Relaxed crystal structures

Cs3BP2 (Immm), relaxed in r2SCAN+rVV10:
{"group": "Immm", "cell": {"a": 5.655, "b": 8.102, "c": 9.576}, "sites": [["Cs", "2a", 0, 0, 0], ["Cs", "4j", 0.5, 0, 0.2995], ["B", "2c", 0.5, 0.5, 0], ["P", "4h", 0, 0.2185, 0.5]]}

Cs3P7 (Cm), relaxed in r2SCAN+rVV10:
{"group": "Cm", "cell": {"a": 9.877, "b": 13.366, "c": 7.11, "beta": 133.44}, "sites": [["Cs", "2a", 0, 0, 0], ["Cs", "4b", 0.1432, 0.2368, 0.5241], ["P", "2a", 0.317, 0, 0.9133], ["P", "2a", 0.4306, 0, 0.7366], ["P", "2a", 0.5711, 0, 0.3108], ["P", "4b", 0.123, 0.3716, 0.933], ["P", "4b", 0.2775, 0.4161, 0.3217]]}

Cs3As3P4 (Cm), relaxed in r2SCAN:
{"group": "Cm", "cell": {"a": 9.944, "b": 14.119, "c": 7.301, "beta": 131.43}, "sites": [["Cs", "2a", 0, 0, 0], ["Cs", "4b", 0.1815, 0.233, 0.5656], ["P", "2a", 0.3226, 0, 0.9075], ["P", "2a", 0.4383, 0, 0.7381], ["As", "2a", 0.5697, 0, 0.3064], ["P", "4b", 0.12, 0.3779, 0.9029], ["As", "4b", 0.2878, 0.411, 0.3004]]}

Cs2KP7 (Cm), relaxed in r2SCAN+rVV10:
{"group": "Cm", "cell": {"a": 9.241, "b": 14.349, "c": 6.841, "beta": 133.84}, "sites": [["K", "2a", 0, 0, 0], ["Cs", "4b", 0.1436, 0.2571, 0.4391], ["P", "2a", 0.3436, 0, 0.9558], ["P", "2a", 0.406, 0, 0.6992], ["P", "2a", 0.6434, 0, 0.341], ["P", "4b", 0.1142, 0.3811, 0.8697], ["P", "4b", 0.3269, 0.4216, 0.2844]]}

Cs2RbP7 (Cm), relaxed in r2SCAN+rVV10:
{"group": "Cm", "cell": {"a": 9.57, "b": 13.77, "c": 6.889, "beta": 132.89}, "sites": [["Rb", "2a", 0, 0, 0], ["Cs", "4b", 0.1573, 0.2386, 0.5133], ["P", "2a", 0.3293, 0, 0.9322], ["P", "2a", 0.4326, 0, 0.7306], ["P", "2a", 0.5959, 0, 0.3321], ["P", "4b", 0.1317, 0.3758, 0.9229], ["P", "4b", 0.2994, 0.4187, 0.3239]]}

Cs2AgP7 (P1), relaxed in r2SCAN:
{"group": "P1", "cell": {"a": 7.869, "b": 8.426, "c": 7.102, "alpha": 92.29, "beta": 73.57, "gamma": 122.89}, "sites": [["Cs", "1a", 0.859, 0.315, 0.471], ["Cs", "1a", 0.7257, 0.7491, 0.9341], ["Ag", "1a", 0.3822, 0.9579, 0.8563], ["P", "1a", 0.5802, 0.0946, 0.1041], ["P", "1a", 0.4354, 0.2528, 0.2002], ["P", "1a", 0.238, 0.8819, 0.5853], ["P", "1a", 0.2268, 0.1224, 0.5171], ["P", "1a", 0.3252, 0.8163, 0.2873], ["P", "1a", 0.081, 1.0322, 0.2686], ["P", "1a", 1.0542, 0.7689, 0.2082]]}

Cs2AuP7 (P1), relaxed in r2SCAN+rVV10:
{"group": "P1", "cell": {"a": 8.701, "b": 8.618, "c": 6.838, "alpha": 112.04, "beta": 59.4, "gamma": 132.78}, "sites": [["Cs", "1a", 0.859, 0.315, 0.471], ["Cs", "1a", 0.5709, 0.644, 0.8536], ["Au", "1a", 0.0748, 0.999, 0.9655], ["P", "1a", 0.513, 0.0498, 0.0435], ["P", "1a", 0.5492, 0.3356, 0.1329], ["P", "1a", 0.2997, 1.1313, 0.608], ["P", "1a", 0.2354, 0.229, 0.4249], ["P", "1a", 0.3307, 0.893, 0.3727], ["P", "1a", -0.0324, -0.0856, 0.3248], ["P", "1a", 0.1425, 0.7729, 0.152]]}

Cs2CP2 (C2/m), relaxed in r2SCAN:
{"group": "C2/m", "cell": {"a": 7.486, "b": 7.397, "c": 7.122, "beta": 106.15}, "sites": [["C", "2a", 0, 0, 0], ["P", "4i", 0.1698, 0, 0.2047], ["Cs", "4i", 0.6918, 0, 0.2581]]}

Cs2KP7 (P1), relaxed in r2SCAN+rVV10:
{"group": "P1", "cell": {"a": 7.578, "b": 7.893, "c": 7.326, "alpha": 62.18, "beta": 113.15, "gamma": 78.66}, "sites": [["Cs", "1a", 0, 0, 0], ["Cs", "1a", 0.3447, 0.1651, 0.5065], ["K", "1a", 0.842, 0.6402, 0.5225], ["P", "1a", 0.2603, 0.6869, 0.8158], ["P", "1a", 0.4796, 0.6367, 0.6849], ["P", "1a", 0.468, 0.6011, 0.1742], ["P", "1a", 0.3868, 0.3759, 0.8571], ["P", "1a", 0.7939, 0.5388, 0.9767], ["P", "1a", 0.6601, 0.1406, 0.2313], ["P", "1a", 0.7666, 0.3578, 0.2914]]}

Cs2NaP7 (P1), relaxed in r2SCAN:
{"group": "P1", "cell": {"a": 7.652, "b": 7.781, "c": 7.302, "alpha": 62.44, "beta": 117.21, "gamma": 82.27}, "sites": [["Cs", "1a", 0, 0, 0], ["Cs", "1a", 0.3632, 0.1411, 0.5674], ["Na", "1a", 0.8359, 0.6524, 0.5795], ["P", "1a", 0.2793, 0.639, 0.9257], ["P", "1a", 0.4052, 0.6257, 0.7016], ["P", "1a", 0.5603, 0.5224, 0.2909], ["P", "1a", 0.333, 0.3532, 0.9075], ["P", "1a", 0.7482, 0.5203, 0.9522], ["P", "1a", 0.646, 0.1059, 0.2522], ["P", "1a", 0.799, 0.3082, 0.3157]]}
